Relaxed structures: P4132 Mo3Al2C(100) on I41/amd WB(001)

1 cell of Mo3Al2C(100) on 5 of WB(001), with [010] along [2-10]; the film is strained by +2.0% and +2.0% in the plane and −1.9% along its normal. The learned potential PET-MAD placed the film on the substrate, for up to three pairs of terminations. DFT then relaxed up to 6 Å on each side of the interface, with the rest of the substrate held and the rest of the film rigid, and the same atoms of each slab alone.

The interface (14 Al, 30 B, 7 C, 21 Mo and 30 W atoms), relaxed in r2SCAN+rVV10:
102
Lattice="3.1234 6.2467 0 -6.2467 3.1234 0 0 0 38.4" pbc="T T F"
B -4.686 3.122 7.515
B -1.562 3.122 7.515
B 1.561 3.122 7.515
B -1.562 6.245 7.515
B 1.561 6.245 7.515
W -0.001 1.559 8.001
W -3.124 4.683 8.001
W -0.001 4.683 8.001
W -3.124 7.806 8.001
W -0.001 7.806 8.001
W -4.686 3.121 9.82
W -1.563 3.121 9.82
W 1.561 3.121 9.82
W -1.563 6.244 9.82
W 1.561 6.244 9.82
B -0.002 1.56 10.453
B -3.126 4.683 10.453
B -0.002 4.683 10.453
B -3.126 7.807 10.453
B -0.002 7.807 10.453
B -1.563 1.56 11.539
B -4.686 4.684 11.539
B -1.563 4.684 11.539
B 1.561 4.684 11.539
B -1.563 7.807 11.539
W -3.125 3.122 12.236
W -0.002 3.122 12.236
W -3.125 6.246 12.236
W -0.002 6.246 12.236
W 3.121 6.246 12.236
W -1.565 1.566 14.02
W -4.691 4.674 14.021
W -1.574 4.669 13.994
W 1.565 4.695 13.997
W -1.556 7.839 14.004
B 0.004 0.007 14.722
B -3.127 3.126 14.723
B -0.007 3.122 14.701
B -3.137 6.252 14.67
B 0.007 6.253 14.681
B -0.003 4.699 15.728
B -3.121 1.563 15.771
B 0.002 1.575 15.787
B -3.134 4.692 15.754
B -3.124 7.816 15.766
W 1.556 3.151 16.426
W 1.581 6.241 16.448
W -1.579 6.259 16.362
W -4.697 3.13 16.492
W -1.571 3.137 16.456
W -3.055 1.565 18.236
W -3.144 4.7 18.24
W -0.068 4.672 18.178
W 0.032 1.553 18.321
W -3.109 7.778 18.295
B -1.561 6.236 18.577
B 1.557 3.136 18.776
B -1.555 3.151 18.94
B 1.607 6.275 18.876
B -4.612 3.113 18.958
C -0.929 3.83 20.303
Mo 0.99 4.742 20.416
Al -1.131 7.211 20.442
Al -3.417 5.965 20.675
Mo -2.946 9.266 20.679
Mo -2.95 3.312 20.802
Mo 0.1 2.498 21.649
Al 1.058 7.059 21.841
C -4.802 3.97 22.009
Mo -1.124 5.103 22.235
Al 2.033 4.73 22.694
Mo -1.329 8.173 22.813
Mo -3.621 4.986 23.338
Al -1.942 2.771 23.468
C -1.848 6.267 23.822
Mo 0.055 0.734 23.884
Al 0.367 3.556 24.23
Mo 0.275 6.533 24.44
Mo -3.115 7.42 25.039
Al -3.843 2.927 25.203
Mo -1.792 4.89 25.567
C 2.123 6.191 25.574
Al -4.638 5.229 25.954
Mo -1.314 2.048 26.084
Mo 0.857 4.832 26.666
Al -0.841 7.235 26.853
Mo -5.929 3.07 27.214
C -1.019 3.702 27.297
Al -3.148 6.493 27.615
Mo -3.182 3.653 27.782
Mo 0.48 2.525 28.346
Al 1.064 7.21 28.494
Mo -0.928 5.128 28.771
C -4.684 3.778 29.181
Al 1.901 4.867 29.341
Mo -1.553 7.901 29.437
Mo -3.453 5.462 30.014
Mo -0.101 0.95 30.227
Al -2.256 2.834 30.388
C -1.648 6.119 30.609
Al 0.331 3.573 30.926
Mo 0.258 6.373 30.921

The strained slab of P4132 Mo3Al2C(100) alone (14 Al, 7 C and 21 Mo atoms), relaxed in r2SCAN+rVV10:
42
Lattice="3.1234 6.2467 0 -6.2467 3.1234 0 0 0 24" pbc="T T F"
Al -0.896 7.348 6.506
Mo 0.75 4.989 6.636
C -0.904 4.01 6.986
Al -3.364 6.391 7.193
Mo -2.867 9.134 7.3
Mo -2.779 3.477 7.565
Mo 0.245 2.553 8.095
Al 1.115 7.178 8.156
C -4.747 3.983 8.472
Mo -0.952 5.22 8.76
Al 1.857 4.82 9.04
Mo -1.413 8.09 9.168
Mo -3.652 5.163 9.768
Al -1.905 2.802 9.934
Mo 0.072 0.747 10.313
C -1.837 6.312 10.33
Al 0.374 3.595 10.682
Mo 0.329 6.563 10.844
Mo -3.166 7.479 11.464
Al -3.856 2.962 11.619
Mo -1.791 4.928 12.002
C 2.124 6.229 12.009
Al -4.637 5.267 12.389
Mo -1.313 2.086 12.52
Mo 0.858 4.869 13.101
Al -0.84 7.273 13.288
Mo -5.928 3.108 13.65
C -1.018 3.74 13.732
Al -3.147 6.531 14.051
Mo -3.181 3.691 14.218
Mo 0.481 2.563 14.781
Al 1.065 7.248 14.929
Mo -0.928 5.165 15.206
C -4.683 3.816 15.617
Al 1.902 4.904 15.777
Mo -1.552 7.939 15.873
Mo -3.452 5.5 16.45
Mo -0.1 0.988 16.662
Al -2.255 2.872 16.824
C -1.647 6.156 17.045
Al 0.332 3.61 17.362
Mo 0.259 6.41 17.356

The interface (14 Al, 30 B, 7 C, 21 Mo and 30 W atoms), relaxed in r2SCAN+rVV10:
102
Lattice="3.1234 6.2467 0 -6.2467 3.1234 0 0 0 38.4" pbc="T T F"
B -4.686 3.122 7.376
B -1.562 3.122 7.376
B 1.561 3.122 7.376
B -1.562 6.245 7.376
B 1.561 6.245 7.376
W -0.001 1.559 7.862
W -3.124 4.683 7.862
W -0.001 4.683 7.862
W -3.124 7.806 7.862
W -0.001 7.806 7.862
W -4.686 3.121 9.681
W -1.563 3.121 9.681
W 1.561 3.121 9.681
W -1.563 6.244 9.681
W 1.561 6.244 9.681
B -0.002 1.56 10.313
B -3.126 4.683 10.313
B -0.002 4.683 10.313
B -3.126 7.807 10.313
B -0.002 7.807 10.313
B -1.563 1.56 11.4
B -4.686 4.684 11.4
B -1.563 4.684 11.4
B 1.561 4.684 11.4
B -1.563 7.807 11.4
W -3.125 3.122 12.097
W -0.002 3.122 12.097
W -3.125 6.246 12.097
W -0.002 6.246 12.097
W 3.121 6.246 12.097
W -1.568 1.567 13.859
W -4.683 4.684 13.876
W -1.561 4.682 13.872
W 1.554 4.679 13.874
W -1.567 7.811 13.87
B 0 0 14.555
B -3.122 3.12 14.566
B -0.004 3.121 14.564
B -3.126 6.242 14.556
B -0.008 6.247 14.551
B 0.006 1.558 15.617
B -3.119 4.675 15.627
B -0.005 4.678 15.633
B -3.132 7.807 15.617
B -0.012 7.808 15.627
W -4.682 3.117 16.315
W -1.57 3.092 16.304
W -4.685 6.238 16.307
W -1.559 6.247 16.287
W 1.551 6.268 16.263
W -0.021 1.601 18.135
W -3.15 4.645 18.122
W -0.011 4.672 18.089
W -3.125 7.825 18.058
W -3.11 1.62 18.185
B 1.545 6.186 18.529
B -1.584 6.26 18.574
B -4.747 3.134 18.734
B 1.54 3.12 18.711
B -1.554 3.188 18.709
C -1.28 2.099 19.835
Mo -3.079 6.357 20.3
Al -0.241 6.067 20.363
Mo 2.763 6.306 20.414
Mo 0.401 3.145 20.798
Al -4.088 3.919 20.774
C 2.099 4.458 21.485
Mo -2.064 1.9 21.758
Al -1.836 4.798 21.976
Mo -1.946 7.859 22.174
Mo 1.012 5.654 22.724
Al 0.366 1.109 22.78
Mo -3.99 6.247 23.274
C -0.183 7.45 23.329
Al -0.533 3.355 23.584
Mo -3.457 3.362 23.738
Mo -1.318 6.039 24.409
Al -3.041 8.556 24.539
Mo -1.885 1.216 24.942
C -3.206 5.139 24.94
Al 0.909 4.592 25.313
Mo -5.274 4.813 25.454
Mo -1.797 3.863 26.038
Al -4.198 2.173 26.198
C -0.77 2.008 26.635
Mo -3.167 6.439 26.605
Al -0.319 6.101 26.963
Mo 2.562 6.141 27.142
Mo 0.429 3.454 27.717
Al -4.204 4.079 27.897
Mo -2.167 2.041 28.234
C -3.91 7.609 28.375
Al -1.828 4.818 28.628
Mo -1.748 7.656 28.742
Mo 0.833 5.76 29.405
Al 0.156 1.087 29.741
Mo -4.004 6.085 29.69
C 0.019 7.553 30.101
Mo -3.422 3.269 30.345
Al -0.494 3.616 30.477
Mo -1.547 6.283 30.832
Al -3.275 8.256 31.11

The strained slab of P4132 Mo3Al2C(100) alone (14 Al, 7 C and 21 Mo atoms), relaxed in r2SCAN+rVV10:
42
Lattice="3.1234 6.2467 0 -6.2467 3.1234 0 0 0 24" pbc="T T F"
Mo -3.159 6.28 6.533
Al -0.407 6.3 6.669
Mo 2.247 6.002 6.83
C -0.251 1.627 6.989
Al -4.394 4.009 7.105
Mo 0.476 3.419 7.378
Mo -2.078 2.015 8.038
C -3.949 7.412 7.961
Al -1.943 4.754 8.198
Mo -1.963 7.908 8.402
Mo 1.008 5.587 9.091
Al 0.233 1.1 9.158
C -0.145 7.431 9.504
Mo -3.979 6.157 9.65
Al -0.601 3.413 9.913
Mo -3.567 3.304 10.066
Mo -1.325 6.148 10.695
Al -3.042 8.527 10.873
Mo -1.863 1.217 11.209
C -3.16 5.074 11.265
Al 0.895 4.576 11.634
Mo -5.288 4.797 11.775
Mo -1.811 3.847 12.359
Al -4.212 2.157 12.519
Mo -3.181 6.423 12.926
C -0.784 1.992 12.956
Al -0.333 6.085 13.284
Mo 2.548 6.124 13.463
Mo 0.415 3.437 14.038
Al -4.218 4.063 14.218
Mo -2.181 2.025 14.555
C -3.924 7.593 14.697
Al -1.842 4.802 14.949
Mo -1.762 7.64 15.063
Mo 0.819 5.744 15.726
Mo -4.018 6.069 16.012
Al 0.142 1.071 16.062
C 0.005 7.537 16.422
Mo -3.436 3.253 16.666
Al -0.508 3.6 16.798
Mo -1.561 6.267 17.153
Al -3.289 8.239 17.431

The interface (14 Al, 30 B, 7 C, 21 Mo and 30 W atoms), relaxed in r2SCAN+rVV10:
102
Lattice="3.1234 6.2467 0 -6.2467 3.1234 0 0 0 38.4" pbc="T T F"
B -4.686 3.122 7.466
B -1.562 3.122 7.466
B 1.561 3.122 7.466
B -1.562 6.245 7.466
B 1.561 6.245 7.466
W -0.001 1.559 7.952
W -3.124 4.683 7.952
W -0.001 4.683 7.952
W -3.124 7.806 7.952
W -0.001 7.806 7.952
W -4.686 3.121 9.771
W -1.563 3.121 9.771
W 1.561 3.121 9.771
W -1.563 6.244 9.771
W 1.561 6.244 9.771
B -0.002 1.56 10.403
B -3.126 4.683 10.403
B -0.002 4.683 10.403
B -3.126 7.807 10.403
B -0.002 7.807 10.403
B -1.563 1.56 11.49
B -4.686 4.684 11.49
B -1.563 4.684 11.49
B 1.561 4.684 11.49
B -1.563 7.807 11.49
W -3.125 3.122 12.187
W -0.002 3.122 12.187
W -3.125 6.246 12.187
W -0.002 6.246 12.187
W 3.121 6.246 12.187
W -1.566 1.549 13.965
W -4.686 4.66 13.956
W -1.562 4.678 13.959
W 1.56 4.702 13.958
W -1.564 7.816 13.966
B -0.007 3.12 14.633
B -3.125 6.245 14.635
B -3.125 3.116 14.662
B 3.119 6.242 14.668
B -0.003 6.25 14.663
B 0.003 1.548 15.71
B -3.125 1.567 15.731
B -3.118 4.681 15.684
B -0.007 4.685 15.71
B -3.131 7.801 15.722
W 1.545 3.116 16.343
W -4.695 3.116 16.418
W -1.558 3.098 16.407
W -1.561 6.259 16.377
W 1.557 6.253 16.428
W -3.08 4.672 18.097
W -0.021 4.745 18.155
W -3.103 7.808 18.212
W -0.05 1.526 18.252
W -3.094 1.588 18.292
B 1.57 3.143 18.54
B -1.553 6.251 18.75
B -1.551 3.17 18.834
B -4.692 3.053 18.912
B 1.586 6.213 18.973
Al -4.53 4.862 20.103
Mo 1.281 4.27 20.413
Mo -1.797 4.804 20.588
Al 0.162 6.565 20.712
Mo -3.057 9.237 20.925
Mo -0.919 2.442 20.957
Al -3.596 2.718 21.17
C -3.231 7.178 21.495
Mo -4.313 5.568 22.363
Al 0.024 4.733 22.589
C 0.075 1.377 22.651
Mo -1.743 6.882 22.818
Al -2.268 3.842 23.149
Mo 1.261 7.151 23.284
Mo -5.046 3.173 23.875
Al 2.159 4.659 24.027
C -0.595 7.726 24.373
Mo 0.068 2.658 24.483
Al -3.288 5.484 24.842
Mo -0.299 5.591 25.04
Mo -2.541 2.703 25.602
Al 2.276 6.587 25.742
C -0.687 3.729 26.121
Mo -1.988 7.634 26.131
Al -4.778 4.234 26.49
Mo 1.419 4.006 26.636
Mo -2.069 4.942 27.209
Al 0.368 6.666 27.401
Mo -0.699 2.406 27.771
C -3.19 6.856 27.831
Al -3.505 2.759 28.149
Mo -3.25 9.033 28.327
Mo -4.344 5.375 28.983
Al 0.332 4.798 29.13
Mo -1.68 6.772 29.194
C 0.01 1.26 29.617
Al -2.115 4.043 29.936
Mo -2.151 1.177 29.994
Mo -4.773 2.903 30.518
Mo 0.148 2.832 30.74
Al -3.834 7.479 30.793
C -0.709 7.539 30.994

The strained slab of P4132 Mo3Al2C(100) alone (14 Al, 7 C and 21 Mo atoms), relaxed in r2SCAN+rVV10:
42
Lattice="3.1234 6.2467 0 -6.2467 3.1234 0 0 0 25.6" pbc="T T F"
Al -5.29 4.164 7.192
Mo 1.193 3.644 7.531
Al 0.527 6.454 7.894
Mo -2.027 4.952 8.017
C -3.019 6.726 8.207
Mo -0.82 2.443 8.649
Al -3.632 2.647 8.596
Mo -3.402 8.652 8.992
Mo -4.311 5.62 9.588
Al 0.165 4.683 9.761
C 0.134 1.236 9.977
Mo -1.74 6.697 10.015
Al -2.2 3.852 10.468
Mo 1.112 7.107 10.633
Mo -4.913 3.162 11.211
Al 2.12 4.566 11.425
Mo 0.02 2.593 11.745
C -0.735 7.556 11.727
Al -3.344 5.383 12.165
Mo -0.395 5.465 12.315
Mo -2.609 2.62 12.934
Al 2.208 6.504 13.075
C -0.755 3.646 13.454
Mo -2.056 7.551 13.464
Al -4.846 4.152 13.822
Mo 1.351 3.924 13.969
Mo -2.137 4.86 14.542
Al 0.299 6.583 14.734
Mo -0.767 2.324 15.104
C -3.258 6.773 15.164
Al -3.574 2.676 15.482
Mo -3.318 8.951 15.66
Mo -4.412 5.293 16.316
Al 0.263 4.715 16.463
Mo -1.748 6.69 16.526
C -0.058 1.177 16.95
Al -2.183 3.96 17.268
Mo 0.904 7.341 17.327
Mo -4.841 2.821 17.851
Mo 0.08 2.75 18.073
Al -3.902 7.396 18.125
C -0.777 7.456 18.327
